Relaxed surfaces of AuSiAs (R3m)

Miller indices refer to the conventional cell with roughly a = 3.6 Å, c = 17.6 Å. A slab's termination, or an adsorbate's site, needn't be the most stable one. Unless it was free, the lattice is the bulk crystal's, which may come from another functional.

A (11-20) slab (9 As, 9 Au and 9 Si atoms), relaxed in r2SCAN:
27
Lattice="6.257 0 0 -2.1286 5.952 0 0 0 28.8181" pbc="T T F"
As 1.684 5.051 6.95
Au 6.039 0.012 7.664
Si 2.054 0.388 7.681
As 2.91 2.206 8.885
Si 1.153 3.817 8.905
Au -0.972 2.916 9.069
Au 0.064 0.062 10.763
Si 2.254 0.835 10.772
As 1.852 5.154 10.753
As 2.917 2.214 12.59
Au -1 3.045 12.575
Si 1.178 3.826 12.588
Au 0.072 0.05 14.409
Si 2.247 0.837 14.409
As 1.856 5.18 14.409
As 2.917 2.214 16.228
Au -1 3.045 16.243
Si 1.178 3.826 16.23
Si 2.254 0.835 18.046
Au 0.064 0.062 18.055
As 1.852 5.154 18.065
Au -0.972 2.916 19.749
As 2.91 2.206 19.933
Si 1.153 3.817 19.913
Si 2.054 0.388 21.137
Au 6.039 0.012 21.154
As 1.684 5.051 21.869

A (11-23) slab (18 As, 18 Au and 18 Si atoms), relaxed in r2SCAN with the first 26 atoms held:
54
Lattice="6.3211 0 0 -2.107 12.3354 0 0 0 29.9076" pbc="T T F"
As 3.161 3.979 11.603
As 2.107 10.147 11.603
Au 3.161 1.602 12.339
Au 2.107 7.77 12.339
Si 2.107 5.56 13.024
Si 1.054 11.728 13.024
As 0 4.519 13.346
As -1.054 10.687 13.346
Au 0 2.142 14.082
Au -1.054 8.31 14.082
Si 5.268 6.1 14.767
Si 4.214 12.268 14.767
As 3.161 5.059 15.089
As 2.107 11.227 15.089
Au 3.161 2.682 15.825
Au 2.107 8.85 15.825
Si 3.161 0.472 16.51
Si 2.107 6.64 16.51
As 0 5.599 16.832
As -1.054 11.766 16.832
Au 0 3.222 17.568
Au -1.054 9.39 17.568
Si 0 1.012 18.253
Si -1.054 7.18 18.253
As 3.161 6.139 18.575
As 2.107 12.306 18.575
Au 6.015 0.381 7.816
As 2.92 2.988 7.857
As 1.987 9.104 7.99
Si 5.122 2.526 8.214
Si 3.839 10.42 8.188
Au 3.07 0.703 9.003
Au 2.197 6.886 9.159
Si 2.199 4.568 9.496
Si 1.082 10.738 9.515
As -1.016 9.623 9.841
As 0.061 3.535 9.942
Au -1.126 7.306 10.734
Au 0.162 1.168 10.822
Si 5.231 5.07 11.315
Si 4.212 11.224 11.304
Au 1.846 9.864 18.996
Au 3.332 3.757 19.306
Si 2.031 7.743 19.91
Si 3.306 1.568 20.092
As 1.162 0.577 20.339
As -0.035 6.593 20.36
Au -0.32 4.148 20.727
Au -0.605 10.528 20.841
Si -1.247 8.399 21.25
Si 5.894 1.953 21.366
Au 2.585 10.652 21.843
As 2.963 8.167 22.084
As 4.167 0.722 22.196

A (01-18) slab (9 As, 9 Au and 9 Si atoms), relaxed in r2SCAN with the first 12 atoms held:
27
Lattice="3.6495 0 0 0 10.2833 0 0 0 30.2884" pbc="T T F"
As 0 8.79 12.314
Au 1.825 2.522 12.542
Si 0 6.438 12.628
As 1.825 6.199 14.124
Si 1.825 3.848 14.439
Au 0 10.215 14.353
As 0 3.609 15.935
Si 0 1.258 16.249
Au 1.825 7.625 16.164
As 1.825 1.018 17.746
Au 0 5.034 17.975
Si 1.825 8.95 18.06
As 0 3.628 8.328
Au 0 9.326 8.383
Si 0 1.285 9.025
Si 1.825 4.966 9.064
Au 1.825 7.313 9.165
As 1.825 1.158 10.527
Au 0 4.86 10.839
Si 1.825 9.079 10.785
Au 1.825 2.774 19.457
As 0 8.802 19.576
Si 0 6.381 19.958
Au 0 0.717 20.855
Si 1.825 3.925 21.486
As 1.825 6.275 21.53
As 0 2.712 22.331

A (01-12) slab (10 As, 10 Au and 10 Si atoms), relaxed in r2SCAN with the first 12 atoms held:
30
Lattice="3.6495 0 0 0 12.5141 0 0 0 29.0999" pbc="T T F"
As 0 1.803 12.224
As 0 8.06 12.224
Au 0 4.146 13.062
Au 0 10.403 13.062
Si 0 0.067 13.841
Si 0 6.324 13.841
As 1.825 0.738 15.2
As 1.825 6.995 15.2
Au 1.825 3.081 16.038
Au 1.825 9.338 16.038
Si 1.825 5.26 16.817
Si 1.825 11.517 16.817
Au 0 12.185 7.779
Si 0 2.007 7.943
Si 0 9.872 8.143
As 1.825 2.811 9.221
As 1.825 8.981 9.266
Au 1.825 11.369 10.218
Au 1.825 5.059 10.285
Si 1.825 1.09 10.89
Si 1.825 7.271 10.935
As 0 6.089 18.14
As 0 12.189 18.11
Au 0 2.142 18.478
Au 0 8.512 18.921
Si 0 4.232 19.591
Si 0 10.627 19.934
Au 1.825 1.287 20.606
As 1.825 3.779 20.952
As 1.825 11.38 21.215

A (01-12) slab (10 As, 10 Au and 10 Si atoms), relaxed in r2SCAN with the first 12 atoms held:
30
Lattice="3.6495 0 0 0 12.5141 0 0 0 29.0999" pbc="T T F"
As 0 1.803 12.224
As 0 8.06 12.224
Au 0 4.146 13.062
Au 0 10.403 13.062
Si 0 0.067 13.841
Si 0 6.324 13.841
As 1.825 0.738 15.2
As 1.825 6.995 15.2
Au 1.825 3.081 16.038
Au 1.825 9.338 16.038
Si 1.825 5.26 16.817
Si 1.825 11.517 16.817
Au 0 12.319 7.601
Si 0 2.129 7.87
As 1.825 8.925 9.036
Si 0 10.47 9.045
As 1.825 2.8 9.223
Au 1.825 5.077 10.332
Au 1.825 11.215 10.601
Si 1.825 1.057 10.92
Si 1.825 7.343 10.883
As 0 12.186 18.115
As 0 6.072 18.153
Au 0 2.14 18.51
Au 0 8.512 18.925
Si 0 4.229 19.627
Si 0 10.631 19.939
Au 1.825 1.277 20.629
As 1.825 3.774 20.998
As 1.825 11.365 21.24

A (01-12) slab (10 As, 10 Au and 10 Si atoms), relaxed in r2SCAN with the first 14 atoms held:
30
Lattice="7.2436 0 0 3.5661 6.3049 0 0 0 29.879" pbc="T T F"
As 1.557 0.908 12.224
As 6.962 4.061 12.224
Au 3.581 2.089 13.062
Au 8.986 5.241 13.062
Si 0.058 0.034 13.841
Si 5.463 3.186 13.841
As 6.962 1.948 15.2
As 5.123 5.101 15.2
Au 8.986 3.129 16.038
Au 7.147 6.281 16.038
Si 5.463 1.074 16.817
Si 3.624 4.226 16.817
As 5.123 2.988 18.176
As 10.528 6.141 18.176
Si 1.533 0.903 8.454
Au 10.437 6.069 8.991
As 8.695 3.128 9.193
As 6.988 6.054 9.215
Au 5.081 1.257 10.423
Au 3.582 3.791 10.433
Si 7.255 2.152 10.847
Si 5.432 5.25 10.853
Au 1.918 0.969 18.826
Au 7.21 4.347 18.792
Si 3.7 2.175 19.895
Si 9.125 5.294 19.89
Si 6.637 5.966 20.531
Au 4.774 4.885 21.316
As 4.971 0.779 21.378
As 2.642 3.652 21.417

A (01-12) slab (10 As, 10 Au and 10 Si atoms), relaxed in r2SCAN with the first 14 atoms held:
30
Lattice="7.2436 0 0 3.5661 6.3049 0 0 0 29.879" pbc="T T F"
As 1.557 0.908 12.224
As 6.962 4.061 12.224
Au 3.581 2.089 13.062
Au 8.986 5.241 13.062
Si 0.058 0.034 13.841
Si 5.463 3.186 13.841
As 6.962 1.948 15.2
As 5.123 5.101 15.2
Au 8.986 3.129 16.038
Au 7.147 6.281 16.038
Si 5.463 1.074 16.817
Si 3.624 4.226 16.817
As 5.123 2.988 18.176
As 10.528 6.141 18.176
Si 1.605 0.939 8.583
Au 10.47 6.103 8.847
As 8.677 3.151 9.19
As 7.01 6.007 9.194
Au 5.105 1.203 10.403
Au 3.559 3.848 10.403
Si 7.247 2.15 10.857
Si 5.436 5.248 10.858
Au 1.909 0.986 18.83
Au 7.204 4.33 18.824
Si 3.696 2.185 19.896
Si 9.125 5.29 19.894
Si 6.628 5.979 20.532
Au 4.773 4.903 21.337
As 4.969 0.783 21.374
As 2.65 3.658 21.429

A (01-15) slab (28 As, 28 Au and 28 Si atoms), relaxed in r2SCAN with the first 40 atoms held:
84
Lattice="7.299 0 0 3.6495 15.8062 0 0 0 30.713" pbc="T T F"
Si 3.65 2.475 11.822
Si 7.299 2.475 11.822
Si 5.474 10.378 11.822
Si 9.124 10.378 11.822
Au 1.825 6.306 12.636
Au 5.474 6.306 12.636
Au 3.65 14.209 12.636
Au 7.299 14.209 12.636
As 1.825 2.365 13.334
As 5.474 2.365 13.334
As 3.65 10.268 13.334
As 7.299 10.268 13.334
Si 1.825 4.582 14.178
Si 5.474 4.582 14.178
Si 3.65 12.485 14.178
Si 7.299 12.485 14.178
Au 1.825 0.51 14.993
Au 5.474 0.51 14.993
Au 3.65 8.413 14.993
Au 7.299 8.413 14.993
As 3.65 4.471 15.69
As 7.299 4.471 15.69
As 5.474 12.374 15.69
As 9.124 12.374 15.69
Si 3.65 6.688 16.535
Si 7.299 6.688 16.535
Si 5.474 14.591 16.535
Si 9.124 14.591 16.535
Au 3.65 2.616 17.349
Au 7.299 2.616 17.349
Au 5.474 10.519 17.349
Au 9.124 10.519 17.349
As 1.825 6.578 18.046
As 5.474 6.578 18.046
As 3.65 14.481 18.046
As 7.299 14.481 18.046
Si 3.65 0.892 18.891
Si 7.299 0.892 18.891
Si 5.474 8.795 18.891
Si 9.124 8.795 18.891
As 4.165 5.934 8.392
As 6.71 5.942 8.389
Au 3.73 10.221 8.425
Au 7.222 10.219 8.41
As 9.101 14.035 8.351
As 5.456 14.084 8.379
Si 3.649 12.568 8.712
Si 7.265 12.562 8.731
Au 5.741 2.51 8.798
Au 1.666 2.721 9.139
Si 3.722 8.061 9.395
Si 7.204 8.067 9.398
Si 1.817 0.447 9.509
Si 5.477 0.356 9.496
Au 3.833 4.27 10.241
Au 7.072 4.401 10.341
Au 9.123 12.391 10.535
Au 5.465 12.418 10.565
As 9.115 8.097 10.868
As 3.649 0.239 10.993
As 7.294 0.227 11.008
As 5.462 8.177 10.99
Au 3.606 12.408 19.34
Au 7.3 12.411 19.342
Au 1.751 4.428 19.581
Au 5.398 4.43 19.583
As 5.44 0.549 20.402
As 1.79 0.552 20.399
As 3.683 8.771 20.456
As 7.335 8.77 20.456
Si 3.666 11.061 21.2
Si 7.334 11.059 21.2
Si 1.495 2.733 21.311
Si 5.146 2.733 21.309
Au 5.45 14.01 21.362
Au 9.104 14.008 21.384
Au 4.455 6.631 21.599
Au 8.114 6.63 21.595
Si 2.66 5.131 21.785
Si 6.307 5.142 21.784
As 5.495 11.786 22.495
As 9.145 11.782 22.528
As 3.268 3.062 22.849
As 6.916 3.07 22.848

A (01-15) slab (28 As, 28 Au and 28 Si atoms), relaxed in r2SCAN with the first 40 atoms held:
84
Lattice="7.299 0 0 3.6495 15.8062 0 0 0 30.713" pbc="T T F"
Si 3.65 2.475 11.822
Si 7.299 2.475 11.822
Si 5.474 10.378 11.822
Si 9.124 10.378 11.822
Au 1.825 6.306 12.636
Au 5.474 6.306 12.636
Au 3.65 14.209 12.636
Au 7.299 14.209 12.636
As 1.825 2.365 13.334
As 5.474 2.365 13.334
As 3.65 10.268 13.334
As 7.299 10.268 13.334
Si 1.825 4.582 14.178
Si 5.474 4.582 14.178
Si 3.65 12.485 14.178
Si 7.299 12.485 14.178
Au 1.825 0.51 14.993
Au 5.474 0.51 14.993
Au 3.65 8.413 14.993
Au 7.299 8.413 14.993
As 3.65 4.471 15.69
As 7.299 4.471 15.69
As 5.474 12.374 15.69
As 9.124 12.374 15.69
Si 3.65 6.688 16.535
Si 7.299 6.688 16.535
Si 5.474 14.591 16.535
Si 9.124 14.591 16.535
Au 3.65 2.616 17.349
Au 7.299 2.616 17.349
Au 5.474 10.519 17.349
Au 9.124 10.519 17.349
As 1.825 6.578 18.046
As 5.474 6.578 18.046
As 3.65 14.481 18.046
As 7.299 14.481 18.046
Si 3.65 0.892 18.891
Si 7.299 0.892 18.891
Si 5.474 8.795 18.891
Si 9.124 8.795 18.891
As 9.126 14.028 8.333
As 4.198 5.941 8.403
As 6.728 5.95 8.41
Au 3.735 10.23 8.423
Au 7.211 10.238 8.418
As 5.474 14.085 8.362
Au 5.629 2.505 8.835
Si 3.67 12.568 8.775
Si 7.28 12.573 8.777
Au 1.713 2.71 9.164
Si 3.728 8.073 9.391
Si 7.212 8.084 9.392
Si 5.48 0.332 9.504
Si 1.823 0.43 9.514
Au 3.845 4.294 10.264
Au 7.08 4.384 10.341
Au 9.125 12.39 10.54
Au 5.474 12.423 10.58
As 9.121 8.095 10.865
As 3.652 0.237 11.004
As 7.299 0.229 11.013
As 5.47 8.177 10.987
Au 3.635 12.41 19.341
Au 7.316 12.412 19.343
Au 1.751 4.415 19.561
Au 5.397 4.414 19.561
As 1.79 0.546 20.4
As 5.44 0.542 20.402
As 3.684 8.768 20.46
As 7.335 8.767 20.461
Si 3.684 11.054 21.197
Si 7.349 11.053 21.198
Si 1.494 2.727 21.297
Si 5.144 2.726 21.297
Au 5.462 14.005 21.357
Au 9.113 14.002 21.376
Au 4.473 6.627 21.592
Au 8.129 6.626 21.591
Si 2.672 5.124 21.747
Si 6.32 5.13 21.743
As 5.511 11.783 22.49
As 9.161 11.779 22.518
As 3.268 3.072 22.836
As 6.917 3.078 22.835
